Relaxed surfaces of ZrAl4Fe3Co8 (P4/mmm)

Miller indices refer to the conventional cell with roughly a = 4.1 Å, c = 11.5 Å. A slab's termination, or an adsorbate's site, needn't be the most stable one. Unless it was free, the lattice is the bulk crystal's, which may come from another functional.

A (100) slab (12 Al, 24 Co, 9 Fe and 3 Zr atoms, net moment 52.2 μB), relaxed in r2SCAN with the first 16 atoms held:
48
Lattice="4.0684 0 0 0 11.5633 0 0 0 25.1709" pbc="T T F"
Al 2.034 0 11.568
Co 0 1.605 11.568
Fe 2.034 2.976 11.568
Co 0 4.387 11.568
Al 2.034 5.782 11.568
Co 0 7.176 11.568
Fe 2.034 8.588 11.568
Co 0 9.959 11.568
Zr 0 0 13.603
Co 2.034 1.605 13.603
Al 0 3.024 13.603
Co 2.034 4.387 13.603
Fe 0 5.782 13.603
Co 2.034 7.176 13.603
Al 0 8.539 13.603
Co 2.034 9.959 13.603
Al 2.034 0 7.392
Co 0 1.557 7.417
Co 0 10.007 7.417
Co 0 4.38 7.529
Al 2.034 5.782 7.494
Co 0 7.184 7.529
Fe 2.034 2.962 7.629
Fe 2.034 8.601 7.629
Zr 0 0 9.473
Co 2.034 1.589 9.538
Al 0 3 9.534
Co 2.034 4.384 9.547
Fe 0 5.782 9.534
Co 2.034 7.179 9.547
Al 0 8.564 9.534
Co 2.034 9.974 9.538
Fe 2.034 2.96 15.611
Co 0 4.374 15.626
Al 2.034 5.782 15.6
Co 0 7.189 15.626
Fe 2.034 8.604 15.611
Al 2.034 0 15.705
Co 0 1.544 15.699
Co 0 10.019 15.699
Fe 0 5.782 17.534
Co 2.034 1.644 17.558
Co 2.034 4.39 17.607
Co 2.034 7.173 17.607
Co 2.034 9.919 17.558
Al 0 3.017 17.701
Al 0 8.546 17.701
Zr 0 0 17.904

A (001) slab (4 Al, 8 Co, 3 Fe and 1 Zr atoms, net moment 18.6 μB), relaxed in r2SCAN with the first 8 atoms held:
16
Lattice="4.0684 0 0 0 4.0684 0 0 0 24.9586" pbc="T T F"
Al 0 0 10.524
Fe 2.034 2.034 10.476
Co 2.034 0 11.887
Co 0 2.034 11.887
Fe 0 0 13.282
Al 2.034 2.034 13.282
Co 2.034 0 14.676
Co 0 2.034 14.676
Zr 0 0 7.398
Al 2.034 2.034 7.718
Co 2.034 0 9.062
Co 0 2.034 9.062
Al 0 0 16.061
Fe 2.034 2.034 16.121
Co 2.034 0 17.431
Co 0 2.034 17.431

A (114) slab (20 Al, 40 Co, 15 Fe and 5 Zr atoms, net moment 89 μB), relaxed in r2SCAN:
80
Lattice="5.7535 0 0 0 16.3133 0 0 0 23.3813" pbc="T T F"
Zr 0 8.304 7.373
Al 2.877 3.977 7.487
Co 1.446 6.04 7.463
Co 4.308 6.04 7.463
Al 2.877 8.288 7.588
Al 2.877 12.405 7.644
Al 2.877 0.015 7.686
Co 1.423 2.012 7.654
Co 4.331 2.012 7.654
Fe 0 4.031 7.701
Co 1.527 10.395 7.706
Co 4.226 10.395 7.706
Co 1.418 14.335 7.723
Co 4.336 14.335 7.723
Fe 0 0.009 7.806
Fe 0 12.322 7.792
Al 0 1.985 9.649
Fe 2.877 2.02 9.642
Co 1.451 4.011 9.564
Co 4.303 4.011 9.564
Al 0 6.208 9.569
Zr 2.877 6.171 9.563
Co 1.398 8.321 9.614
Co 4.356 8.321 9.614
Co 1.443 0.003 9.707
Co 4.311 0.003 9.707
Al 0 10.323 9.668
Fe 2.877 10.311 9.686
Co 1.446 12.314 9.697
Co 4.307 12.314 9.697
Al 0 14.316 9.729
Fe 2.877 14.315 9.695
Fe 0 0.003 11.728
Co 1.444 1.982 11.655
Co 4.31 1.982 11.655
Zr 0 4.138 11.691
Al 2.877 4.138 11.691
Co 1.444 6.294 11.726
Co 4.31 6.294 11.726
Fe 0 8.273 11.653
Al 2.877 8.314 11.666
Co 1.434 10.29 11.674
Co 4.319 10.29 11.674
Fe 0 12.295 11.691
Al 2.877 12.295 11.691
Co 1.434 14.3 11.707
Co 4.319 14.3 11.707
Al 2.877 16.275 11.715
Al 0 6.291 13.732
Fe 2.877 6.256 13.739
Co 1.443 8.273 13.674
Co 4.311 8.273 13.674
Al 0 10.273 13.652
Fe 2.877 10.274 13.687
Co 1.446 12.275 13.684
Co 4.307 12.275 13.684
Al 0 14.266 13.714
Fe 2.877 14.278 13.695
Al 0 2.068 13.812
Zr 2.877 2.105 13.818
Co 1.451 4.265 13.817
Co 4.303 4.265 13.817
Co 1.398 16.269 13.767
Co 4.356 16.269 13.767
Fe 0 8.267 15.575
Fe 0 12.267 15.589
Fe 0 4.245 15.68
Co 1.423 6.264 15.727
Co 4.331 6.264 15.727
Al 2.877 8.261 15.696
Co 1.418 10.255 15.658
Co 4.336 10.255 15.658
Al 2.877 12.185 15.737
Co 1.527 14.194 15.676
Co 4.226 14.194 15.676
Al 2.877 16.301 15.793
Co 1.446 2.236 15.919
Co 4.308 2.236 15.919
Al 2.877 4.299 15.894
Zr 0 16.285 16.008

A (113) slab (20 Al, 40 Co, 15 Fe and 5 Zr atoms, net moment 90.3 μB), relaxed in r2SCAN with the first 28 atoms held:
80
Lattice="5.7535 0 0 2.8768 14.4289 0 0 0 26.2084" pbc="T T F"
Co 1.438 5.4 11.151
Co 4.315 5.4 11.151
Fe 2.877 3.441 11.484
Al 5.754 3.402 11.455
Co 1.438 1.449 11.792
Co 4.315 1.449 11.792
Al 2.877 13.9 12.111
Fe 5.754 13.9 12.111
Co 4.315 11.923 12.43
Co 7.192 11.923 12.43
Fe 5.754 9.931 12.738
Al 2.877 9.97 12.767
Co 4.315 7.972 13.071
Co 7.192 7.972 13.071
Al 2.877 5.826 13.264
Zr 5.754 5.826 13.264
Co 1.438 3.679 13.456
Co 4.315 3.679 13.456
Al 2.877 1.681 13.76
Fe 5.754 1.72 13.789
Co 4.315 14.157 14.098
Co 7.192 14.157 14.098
Fe 2.877 12.18 14.416
Al 5.754 12.18 14.416
Co 4.315 10.202 14.735
Co 7.192 10.202 14.735
Fe 2.877 8.21 15.044
Al 5.754 8.249 15.073
Fe 2.877 2.771 7.624
Al 5.754 2.812 7.575
Co 1.469 0.9 7.87
Co 4.284 0.9 7.87
Al 2.877 13.391 8.095
Fe 5.753 13.321 8.246
Zr 5.754 9.355 8.449
Co 4.232 11.431 8.5
Co 7.275 11.432 8.5
Al 2.877 9.374 8.673
Co 1.455 7.18 8.858
Co 4.298 7.18 8.857
Al 2.877 5.131 9.122
Fe 5.754 5.197 9.249
Co 1.444 3.18 9.471
Co 4.31 3.18 9.471
Fe 5.754 1.158 9.822
Al 2.877 1.177 9.857
Co 4.308 13.626 10.13
Co 7.199 13.626 10.13
Al 5.754 11.66 10.444
Fe 2.877 11.645 10.467
Co 4.353 9.682 10.703
Co 7.154 9.682 10.703
Zr 2.877 7.559 10.929
Al 5.753 7.595 10.912
Co 1.442 6.249 15.393
Co 4.312 6.249 15.393
Al 5.753 4.05 15.624
Zr 2.877 4.087 15.607
Co 1.398 1.958 15.831
Co 4.355 1.958 15.83
Al 2.877 14.407 16.091
Fe 5.753 14.422 16.073
Co 4.324 12.439 16.396
Co 7.183 12.439 16.396
Al 2.877 10.472 16.606
Fe 5.753 10.495 16.669
Co 4.351 8.555 17.116
Co 7.156 8.554 17.115
Fe 5.753 6.438 17.26
Al 2.876 6.573 17.406
Co 1.479 4.476 17.681
Co 4.273 4.477 17.68
Al 2.877 2.229 17.852
Co 1.515 0.149 18.045
Co 4.238 0.148 18.044
Zr 5.754 2.278 18.073
Fe 2.876 12.688 18.285
Al 5.753 12.585 18.462
Co 4.241 10.497 18.569
Co 7.265 10.497 18.568

A (201) slab (24 Al, 48 Co, 18 Fe and 6 Zr atoms, net moment 105.8 μB), relaxed in r2SCAN with the first 34 atoms held:
96
Lattice="4.0684 0 0 0 23.4818 0 0 0 27.0205" pbc="T T F"
Co 2.034 0.876 11.507
Co 0 12.617 11.507
Fe 2.034 13.967 11.744
Al 0 2.274 11.753
Co 2.034 3.616 11.989
Co 0 15.357 11.989
Fe 0 4.989 12.231
Al 2.034 16.73 12.231
Co 2.034 6.362 12.472
Co 0 18.103 12.472
Al 0 7.705 12.708
Fe 2.034 19.494 12.717
Co 2.034 9.103 12.954
Co 0 20.844 12.954
Zr 0 10.684 13.232
Al 2.034 22.424 13.232
Co 0 0.523 13.51
Co 2.034 12.264 13.51
Fe 2.034 1.873 13.748
Al 0 13.662 13.756
Co 0 3.264 13.992
Co 2.034 15.005 13.992
Al 2.034 4.637 14.234
Fe 0 16.378 14.234
Co 0 6.01 14.475
Co 2.034 17.751 14.475
Fe 2.034 7.4 14.72
Al 0 19.094 14.712
Co 0 8.751 14.958
Co 2.034 20.492 14.958
Al 2.034 10.331 15.236
Zr 0 22.072 15.236
Co 2.034 0.171 15.514
Co 0 11.912 15.514
Co 2.034 1.657 7.676
Al 0 3.073 7.719
Fe 2.034 14.663 7.972
Co 2.034 4.339 8.072
Co 0 16.069 8.079
Al 2.034 17.464 8.222
Fe 0 5.688 8.361
Co 2.034 7.065 8.52
Co 0 18.801 8.497
Al 0 8.435 8.687
Fe 2.034 20.178 8.836
Co 0 21.573 8.87
Zr 0 11.463 8.971
Co 2.034 9.758 9.051
Al 2.034 23.098 9.118
Co 0 1.199 9.327
Co 2.034 12.95 9.578
Fe 2.034 2.583 9.795
Al 0 14.317 9.754
Co 0 3.981 10.017
Co 2.034 15.706 10.011
Al 2.034 5.358 10.275
Fe 0 17.084 10.254
Co 0 6.737 10.486
Co 2.034 18.453 10.488
Fe 2.034 8.13 10.737
Al 0 19.822 10.711
Co 0 9.534 10.903
Co 2.034 21.215 10.946
Al 2.034 11.052 11.168
Zr 0 22.8 11.171
Al 0 1.554 15.748
Fe 2.034 13.234 15.782
Co 2.034 2.9 15.988
Co 0 14.649 15.998
Fe 0 4.269 16.241
Al 2.034 16.033 16.198
Co 2.034 5.645 16.462
Co 0 17.423 16.472
Al 0 7.003 16.708
Fe 2.034 18.803 16.687
Co 2.034 8.38 16.938
Co 0 20.197 17.058
Zr 0 9.961 17.273
Al 2.034 21.715 17.301
Co 0 23.237 17.596
Fe 2.034 1.152 17.658
Co 2.034 11.56 17.676
Al 0 12.963 17.811
Co 0 2.529 17.976
Co 2.034 14.343 17.954
Fe 0 15.715 18.125
Al 2.034 3.911 18.248
Co 0 5.295 18.45
Co 2.034 17.083 18.395
Fe 2.034 6.701 18.597
Al 0 18.364 18.769
Co 2.034 19.766 18.859
Co 0 8.022 19.019
Al 2.034 9.459 19.308
Zr 0 21.269 19.367
Co 0 10.997 19.502
